Relaxed structures from a DFT study of interstitial H in amorphous In-Ga-Zn oxide (In:Ga:Zn = 1:3:6)

They can include metastable forms and reference structures, such as a clean host or a free molecule. Learned potentials proposed many of the starting structures, and made any amorphous part.

A periodic cell (Ga21HIn7O84Zn42, charge -1), relaxed in r2SCAN:
155
Lattice="12.4726 0 0 0 12.4726 0 0 0 12.4726" pbc="T T T"
O 5.819 6.106 0.01
O 7.02 8.695 0.032
O 2.733 5.876 0.097
Zn 1.91 2.127 0.155
O 5.606 11.508 0.262
Ga 2.474 9.362 0.372
O 8.06 0.761 0.542
Ga 10.015 6.434 0.503
Zn 12.054 8.925 0.524
Zn 9.59 11.925 0.451
Ga 8.795 9.07 0.657
O 3.468 0.955 0.886
O 11.689 10.918 0.87
O 11.026 2.634 1.009
O 7.568 3.725 1.391
O 4.865 3.722 1.494
Zn 3.143 4.776 1.548
In 9.042 2.295 1.635
O 1.612 3.436 1.624
Zn 6.498 7.413 1.61
Zn 6.864 12.204 1.635
Zn 11.959 0.812 1.688
In 12.078 4.427 1.726
O 8.579 7.424 1.659
O 10.22 5.33 1.934
Ga 4.397 2.022 2.064
O 1.953 9.739 2.107
O 9.153 10.244 2.077
Zn 2.297 11.714 2.123
O 10.155 0.406 2.283
O 11.527 8.668 2.371
Ga 10.978 10.416 2.499
O 5.96 1.251 2.57
Ga 6.36 4.349 2.602
O 5.201 8.518 2.704
O 1.009 0.485 2.805
O 0.597 6.168 2.796
O 6.499 6.073 3.062
O 6.737 11.043 3.101
Zn 8.928 6.149 3.163
O 3.649 5.285 3.347
Ga 5.167 10.171 3.441
O 3.757 11.355 3.389
In 1.274 2.387 3.536
O 11.904 3.409 3.622
Ga 12.012 7.454 3.575
O 3.443 2.091 3.687
Zn 2.189 8.877 3.732
Zn 4.838 6.942 3.812
Zn 8.135 9.889 3.752
O 8.482 1.863 3.931
Zn 2.051 6.016 4.07
Ga 6.647 1.812 4.178
O 11.178 11.007 4.173
O 6.059 3.567 4.296
In 9.796 0.113 4.361
Zn 4.13 3.796 4.482
O 8.543 4.776 4.497
O 10.624 6.642 4.455
Zn 3.941 0.34 4.587
O 3.131 7.601 4.724
Zn 11.578 4.937 4.809
O 7.87 8.352 4.826
O 0.542 8.364 4.923
Zn 9.434 3.148 5.064
O 5.46 10.088 5.345
O 8.475 11.269 5.376
O 5.755 0.847 5.457
O 0.966 5.196 5.507
Zn 12.046 9.983 5.552
O 1.284 2.314 5.663
O 5.655 6.896 5.745
Zn 9.51 7.697 5.653
In 7.151 5.441 5.801
Zn 6.67 11.615 5.867
O 10.463 1.166 5.963
Ga 6.41 8.619 6.101
O 3.583 4.293 6.209
O 10.677 3.974 6.286
O 3.242 12.3 6.366
Zn 1.42 0.469 6.547
Zn 11.824 2.473 6.459
Ga 1.827 3.912 6.549
Zn 0.807 6.945 6.48
Zn 3.834 7.175 6.564
O 10.542 9.127 6.552
O 0.301 11.333 6.72
Zn 4.108 10.557 6.973
O 8.663 6.517 7.071
Zn 9.062 10.388 7.067
Zn 4.749 0.802 7.27
O 4.792 8.698 7.423
O 6.555 4.434 7.465
O 11.662 6.624 7.465
O 7.569 9.159 7.486
Zn 11.156 12.442 7.477
Zn 4.795 3.797 7.562
Zn 10.206 5.329 7.601
O 2.354 6.678 7.642
O 5.74 11.647 7.701
O 0.069 1.327 7.817
Ga 11.227 8.276 8.074
O 1.607 3.745 8.332
O 4.435 2.152 8.45
Zn 1.054 10.69 8.386
O 9.935 11.391 8.438
Ga 8.171 7.708 8.46
O 0.345 8.937 8.686
O 3.038 10.193 8.76
Zn 2.612 5.254 9.147
Zn 6.3 5.197 9.243
O 9.777 8.263 9.227
Ga 4.411 8.896 9.205
Zn 1.708 7.743 9.258
O 10.169 4.808 9.423
In 1.117 1.988 9.481
O 6.89 7.019 9.547
Ga 5.999 11.675 9.52
O 4.388 4.561 9.626
O 1.145 12.218 9.705
O 3.545 7.529 10.017
O 7.429 0.164 10.053
O 1.05 6.033 10.149
Zn 9.202 11.911 10.118
Ga 4.334 2.749 10.185
Zn 11.915 4.908 10.216
O 5.672 9.918 10.155
Zn 2.84 11.413 10.306
O 4.452 12.431 10.299
O 7.122 3.996 10.536
O 12.163 3.018 10.567
Ga 8.935 4.339 10.675
Zn 10.284 9.37 10.701
H 11.789 10.102 10.693
O 2.671 2.346 10.855
O 10.594 0.252 11.271
Zn 7.54 1.701 11.257
O 9.281 2.691 11.419
Zn 7.259 6.939 11.442
In 0.069 11.665 11.491
O 5.51 2.14 11.564
Ga 11.075 2.043 11.659
O 8.851 5.87 11.697
O 9.019 10.448 11.716
Zn 4.192 6.868 11.755
Ga 4.703 0.488 12.034
Ga 1.111 6.407 11.979
Ga 5.637 9.811 12.037
O 2.12 11.014 12.091
O 1.139 8.253 12.162
Zn 6.275 4.148 12.331
O 10.35 8.191 12.334
O 0.34 1.058 12.388
O 11.939 5.638 12.363
O 4.151 8.809 12.421

A periodic cell (Ga21HIn7O84Zn42, charge -1), relaxed in HSE06:
155
Lattice="12.4726 0 0 0 12.4726 0 0 0 12.4726" pbc="T T T"
O 5.823 6.12 0.003
O 7.021 8.707 0.027
Zn 1.909 2.112 0.134
O 2.742 5.88 0.102
O 5.607 11.516 0.241
Ga 2.469 9.371 0.364
Zn 9.594 11.919 0.443
O 8.068 0.755 0.547
Ga 9.988 6.443 0.521
Zn 12.051 8.927 0.533
Ga 8.791 9.073 0.656
O 3.479 0.977 0.866
O 11.684 10.925 0.879
O 10.993 2.639 1.002
O 7.578 3.71 1.405
O 4.875 3.723 1.495
Zn 3.145 4.765 1.544
In 9.032 2.269 1.648
O 1.609 3.43 1.61
Zn 6.486 7.415 1.605
O 8.571 7.424 1.649
Zn 6.847 12.199 1.625
Zn 11.948 0.807 1.687
In 12.072 4.423 1.717
O 10.24 5.357 1.946
Ga 4.402 2.026 2.052
O 1.964 9.733 2.106
O 9.151 10.236 2.077
Zn 2.258 11.684 2.213
O 10.149 0.41 2.3
O 11.536 8.677 2.383
Ga 10.967 10.415 2.499
O 5.951 1.24 2.566
Ga 6.367 4.344 2.605
O 5.199 8.513 2.717
O 0.992 0.492 2.821
O 0.591 6.165 2.807
O 6.501 6.067 3.049
O 6.729 11.029 3.089
Zn 8.919 6.141 3.168
O 3.644 5.278 3.344
O 3.755 11.339 3.418
In 1.284 2.393 3.515
Ga 5.169 10.163 3.45
O 11.932 3.416 3.601
Ga 12.004 7.449 3.574
O 3.44 2.088 3.667
Zn 2.17 8.863 3.737
Zn 4.843 6.933 3.816
Zn 8.132 9.898 3.76
O 8.478 1.861 3.934
Zn 2.05 6.007 4.071
Ga 6.646 1.806 4.163
O 11.169 11.011 4.168
O 6.056 3.548 4.276
In 9.796 0.115 4.364
Zn 4.139 3.792 4.468
O 8.518 4.784 4.523
O 10.624 6.64 4.457
Zn 3.956 0.349 4.582
O 3.128 7.591 4.724
Zn 11.588 4.931 4.8
O 7.885 8.357 4.837
O 0.538 8.365 4.915
Zn 9.397 3.151 5.092
O 5.475 10.088 5.348
O 5.765 0.847 5.447
O 8.477 11.281 5.373
O 0.976 5.186 5.515
Zn 12.041 9.988 5.546
O 1.273 2.311 5.636
O 5.668 6.908 5.749
Zn 9.524 7.695 5.665
In 7.167 5.476 5.837
Zn 6.673 11.62 5.873
O 10.444 1.173 5.957
Ga 6.423 8.624 6.1
O 3.589 4.233 6.204
O 10.678 3.975 6.276
Zn 11.82 2.465 6.429
O 3.244 12.319 6.359
Zn 1.414 0.469 6.528
Ga 1.835 3.888 6.534
Zn 0.813 6.928 6.488
Zn 3.832 7.21 6.561
O 10.548 9.133 6.556
O 0.302 11.335 6.718
Zn 4.117 10.573 6.972
O 8.678 6.522 7.086
Zn 9.064 10.387 7.066
Zn 4.752 0.803 7.258
O 4.793 8.709 7.426
O 6.56 4.455 7.468
O 11.659 6.638 7.454
O 7.575 9.153 7.487
Zn 11.157 12.459 7.475
Zn 4.808 3.796 7.566
Zn 10.229 5.321 7.612
O 2.364 6.675 7.645
O 5.744 11.652 7.704
O 0.074 1.336 7.802
Ga 11.232 8.282 8.073
O 1.619 3.717 8.314
Zn 1.044 10.688 8.386
O 9.928 11.411 8.426
O 4.526 2.146 8.461
Ga 8.182 7.713 8.466
O 0.346 8.932 8.689
O 3.036 10.216 8.74
Zn 2.595 5.233 9.136
O 9.786 8.275 9.223
Ga 4.395 8.921 9.2
Zn 6.296 5.2 9.251
Zn 1.704 7.727 9.262
O 10.178 4.816 9.437
In 1.097 1.988 9.473
Ga 5.989 11.685 9.521
O 4.379 4.554 9.611
O 6.914 7.015 9.55
O 1.118 12.228 9.704
O 3.54 7.567 10.027
O 7.424 0.157 10.053
Zn 9.202 11.918 10.109
Ga 4.334 2.745 10.176
O 1.056 6.024 10.159
O 5.658 9.93 10.153
Zn 11.909 4.899 10.274
Zn 2.824 11.434 10.287
O 4.445 12.432 10.3
O 7.124 4.013 10.546
O 12.157 3 10.57
Ga 8.935 4.337 10.671
Zn 10.289 9.356 10.714
H 11.811 10.094 10.705
O 2.664 2.339 10.824
O 10.594 0.246 11.274
Zn 7.538 1.695 11.252
O 9.278 2.679 11.379
Zn 7.27 6.941 11.443
In 0.066 11.669 11.495
O 5.508 2.142 11.554
Ga 11.06 2.037 11.66
O 8.858 5.859 11.704
O 9.026 10.44 11.716
Zn 4.186 6.89 11.765
Ga 4.704 0.497 12.025
Ga 1.124 6.402 11.985
Ga 5.634 9.816 12.031
O 2.095 10.992 12.051
O 1.139 8.24 12.19
Zn 6.288 4.164 12.339
O 10.349 8.184 12.348
O 0.327 1.055 12.398
O 11.962 5.619 12.367
O 4.151 8.827 12.437

A periodic cell (Ga21HIn7O84Zn42, charge -1), relaxed in r2SCAN:
155
Lattice="12.4726 0 0 0 12.4726 0 0 0 12.4726" pbc="T T T"
O 2.677 5.909 0.118
O 7.061 8.663 0.054
Zn 1.925 2.127 0.178
O 11.917 5.779 0.156
O 5.733 11.548 0.282
Ga 2.485 9.342 0.371
Zn 9.543 12.032 0.445
Ga 10.034 6.362 0.454
O 8.142 0.976 0.613
Zn 12.078 8.867 0.592
Ga 8.849 9.037 0.659
O 11.805 10.83 0.834
O 3.485 0.947 0.883
O 11.138 2.515 1.055
In 9.101 2.839 1.3
O 7.356 3.845 1.298
O 4.719 3.729 1.486
Zn 3.045 4.807 1.583
O 8.669 7.293 1.606
Zn 6.53 7.424 1.612
Zn 11.999 0.75 1.669
O 1.583 3.414 1.656
Zn 6.963 12.346 1.684
In 12.075 4.408 1.788
O 9.99 4.938 1.765
Zn 2.325 11.694 2.05
Ga 4.342 2.029 2.1
O 1.992 9.706 2.114
O 9.12 10.143 2.095
O 10.309 0.038 2.291
O 11.533 8.742 2.424
Ga 10.942 10.551 2.475
O 5.937 1.322 2.58
Ga 6.171 4.402 2.553
O 5.269 8.587 2.702
O 1.046 0.457 2.798
O 0.512 6.135 2.913
O 6.423 6.106 3.047
Zn 8.943 6.05 3.099
O 6.774 11.165 3.151
O 3.616 5.311 3.377
Ga 5.211 10.246 3.432
O 3.779 11.394 3.351
In 1.243 2.346 3.574
Ga 11.981 7.516 3.617
O 3.406 2.1 3.727
O 11.884 3.39 3.656
Zn 4.813 7.025 3.808
Zn 2.161 8.901 3.763
Zn 8.142 9.931 3.774
O 8.493 1.819 3.994
Zn 2.031 6.047 4.127
Ga 6.662 1.861 4.179
O 6.014 3.614 4.278
O 11.091 10.895 4.253
In 9.795 0.091 4.374
O 10.572 6.62 4.396
Zn 4.074 3.81 4.52
O 8.514 4.782 4.474
Zn 3.938 0.341 4.591
O 3.129 7.636 4.742
Zn 11.608 4.956 4.811
O 7.825 8.378 4.818
Zn 9.442 3.162 4.974
O 0.534 8.337 4.99
O 5.454 10.126 5.351
O 8.468 11.265 5.427
O 5.743 0.895 5.462
O 0.951 5.217 5.559
Zn 9.457 7.699 5.596
Zn 12.023 9.959 5.606
O 1.26 2.318 5.707
In 7.08 5.433 5.733
O 5.629 6.923 5.751
Zn 6.669 11.662 5.858
O 10.541 1.062 5.99
Ga 6.399 8.649 6.104
O 10.659 3.946 6.227
O 3.524 4.261 6.263
O 3.241 12.289 6.368
Zn 11.785 2.441 6.494
Zn 1.42 0.456 6.57
Ga 1.765 3.918 6.604
Zn 0.794 6.955 6.551
Zn 3.829 7.211 6.585
O 10.528 9.035 6.587
O 0.334 11.299 6.755
O 8.608 6.519 7.03
Zn 4.12 10.577 6.996
Zn 9.076 10.363 7.077
Zn 4.749 0.817 7.26
O 6.539 4.394 7.412
O 4.795 8.727 7.444
Zn 10.098 5.319 7.48
O 7.558 9.163 7.501
Zn 11.185 12.38 7.494
Zn 4.79 3.761 7.561
O 11.678 6.515 7.58
O 2.372 6.679 7.672
O 5.752 11.687 7.729
O 0.083 1.31 7.854
Ga 11.212 8.201 8.114
O 4.241 2.139 8.422
O 1.396 3.863 8.396
Ga 8.157 7.704 8.45
Zn 1.085 10.65 8.413
O 9.954 11.341 8.466
O 0.363 8.882 8.628
O 3.065 10.2 8.818
O 10.226 4.627 9.243
Zn 6.352 5.144 9.202
Zn 2.67 5.289 9.17
Ga 4.441 8.91 9.239
Zn 1.728 7.751 9.305
O 9.756 8.227 9.255
In 1.139 1.927 9.515
O 6.884 6.976 9.525
Ga 6.027 11.703 9.546
O 4.418 4.528 9.618
Zn 12.137 4.746 9.566
O 1.175 12.179 9.727
O 3.567 7.525 10.025
O 7.457 0.207 10.088
Zn 9.22 11.9 10.127
Ga 4.313 2.711 10.172
O 1.042 6.022 10.154
O 5.709 9.94 10.188
O 4.487 12.465 10.34
Zn 2.88 11.424 10.361
O 7.218 3.918 10.464
O 12.216 3.044 10.56
Ga 9.029 4.357 10.567
H 11.776 10.118 10.592
Zn 10.287 9.377 10.713
O 2.663 2.371 10.871
Zn 7.576 1.772 11.249
O 10.602 0.283 11.268
Zn 7.273 6.917 11.423
O 9.383 2.813 11.535
In 0.072 11.613 11.493
O 5.513 2.184 11.555
O 8.917 5.897 11.555
Ga 11.187 2.033 11.662
Zn 4.161 6.884 11.787
O 9.04 10.49 11.751
Ga 1.042 6.402 11.969
Ga 4.77 0.503 12.078
O 1.147 8.264 12.114
Ga 5.693 9.831 12.08
O 2.167 11.027 12.146
Zn 6.18 4.158 12.211
O 0.39 1.029 12.341
O 10.368 8.18 12.32
O 5.804 6.098 12.425
O 4.186 8.833 12.423

A periodic cell (Ga21HIn7O84Zn42, charge -1), relaxed in HSE06:
155
Lattice="12.4726 0 0 0 12.4726 0 0 0 12.4726" pbc="T T T"
O 2.68 5.912 0.12
O 7.065 8.673 0.052
Zn 1.926 2.111 0.161
O 11.926 5.773 0.163
O 5.737 11.556 0.264
Ga 2.485 9.351 0.366
Zn 9.547 12.035 0.444
Ga 10.039 6.36 0.456
O 8.146 0.984 0.607
Zn 12.076 8.88 0.603
Ga 8.851 9.034 0.663
O 11.803 10.845 0.849
O 3.496 0.962 0.87
O 11.127 2.517 1.047
In 9.102 2.854 1.245
O 7.36 3.837 1.304
O 4.729 3.729 1.488
O 1.581 3.409 1.638
Zn 3.048 4.795 1.575
O 8.668 7.287 1.594
Zn 6.521 7.429 1.607
Zn 11.983 0.744 1.675
Zn 6.951 12.352 1.675
In 12.076 4.403 1.779
O 9.997 4.936 1.759
Ga 4.347 2.032 2.093
O 2.006 9.703 2.114
O 9.122 10.128 2.101
Zn 2.295 11.673 2.126
O 10.293 0.037 2.307
O 11.549 8.755 2.439
Ga 10.93 10.552 2.481
O 5.93 1.315 2.583
Ga 6.177 4.397 2.558
O 5.268 8.589 2.713
O 1.03 0.466 2.812
O 0.499 6.132 2.92
O 6.408 6.103 3.028
Zn 8.943 6.043 3.092
O 6.771 11.158 3.139
O 3.602 5.303 3.372
Ga 5.216 10.243 3.439
O 3.781 11.384 3.374
In 1.256 2.353 3.554
O 11.921 3.396 3.633
Ga 11.972 7.512 3.618
O 3.404 2.099 3.71
Zn 4.811 7.02 3.807
Zn 2.14 8.893 3.769
Zn 8.139 9.938 3.782
O 8.475 1.802 4.06
Zn 2.024 6.038 4.125
Ga 6.651 1.855 4.179
O 6.007 3.6 4.263
O 11.085 10.905 4.253
In 9.79 0.091 4.384
O 10.569 6.616 4.392
Zn 4.078 3.811 4.509
O 8.48 4.802 4.488
Zn 3.944 0.349 4.592
O 3.121 7.627 4.738
Zn 11.617 4.946 4.797
O 7.835 8.381 4.828
Zn 9.379 3.178 5.011
O 0.53 8.337 4.984
O 5.466 10.126 5.354
O 8.467 11.27 5.43
O 5.74 0.891 5.46
O 0.954 5.209 5.564
Zn 9.466 7.699 5.605
Zn 12.017 9.965 5.602
O 1.252 2.316 5.684
In 7.091 5.47 5.767
O 5.637 6.935 5.753
Zn 6.671 11.668 5.864
O 10.541 1.045 5.992
Ga 6.409 8.655 6.104
O 10.654 3.942 6.21
O 3.523 4.221 6.258
O 3.239 12.298 6.365
Zn 11.781 2.425 6.454
Zn 1.413 0.451 6.553
Ga 1.767 3.9 6.594
Zn 0.797 6.94 6.552
Zn 3.823 7.244 6.579
O 10.532 9.041 6.591
O 0.338 11.293 6.759
O 8.624 6.52 7.041
Zn 4.127 10.588 6.996
Zn 9.076 10.363 7.081
Zn 4.748 0.808 7.255
O 6.543 4.411 7.411
O 4.795 8.736 7.449
Zn 10.123 5.314 7.48
O 7.562 9.153 7.503
Zn 11.192 12.388 7.5
Zn 4.797 3.766 7.56
O 11.674 6.535 7.568
O 2.376 6.684 7.674
O 5.756 11.687 7.735
O 0.095 1.32 7.84
Ga 11.213 8.211 8.114
O 4.305 2.137 8.427
O 1.403 3.85 8.384
Zn 1.074 10.646 8.421
Ga 8.168 7.704 8.454
O 9.952 11.351 8.464
O 0.35 8.884 8.661
O 3.062 10.217 8.802
O 10.235 4.628 9.246
Zn 6.354 5.138 9.211
Zn 2.658 5.279 9.156
Ga 4.425 8.931 9.236
Zn 1.718 7.739 9.309
O 9.762 8.236 9.254
In 1.129 1.922 9.502
O 6.915 6.962 9.529
Ga 6.022 11.706 9.549
O 4.411 4.525 9.607
Zn 12.14 4.731 9.596
O 1.153 12.188 9.729
O 3.559 7.557 10.033
O 7.455 0.203 10.081
Zn 9.222 11.904 10.126
Ga 4.31 2.712 10.165
O 1.044 6.013 10.166
O 5.696 9.948 10.189
Zn 2.867 11.442 10.343
O 4.485 12.463 10.341
O 7.229 3.917 10.47
O 12.219 3.02 10.557
Ga 9.036 4.357 10.561
H 11.801 10.115 10.607
Zn 10.293 9.366 10.727
O 2.656 2.358 10.843
Zn 7.569 1.772 11.233
O 10.605 0.28 11.271
Zn 7.289 6.918 11.427
O 5.506 2.188 11.545
O 9.394 2.811 11.516
In 0.074 11.613 11.502
O 8.932 5.889 11.556
Ga 11.193 2.02 11.664
Zn 4.156 6.899 11.791
O 9.051 10.485 11.756
Ga 1.047 6.404 11.978
Ga 4.77 0.509 12.071
O 1.147 8.257 12.143
Ga 5.695 9.834 12.077
O 2.15 11.009 12.111
Zn 6.184 4.167 12.218
O 10.373 8.177 12.334
O 0.38 1.022 12.352
O 5.807 6.106 12.406
O 4.189 8.847 12.437
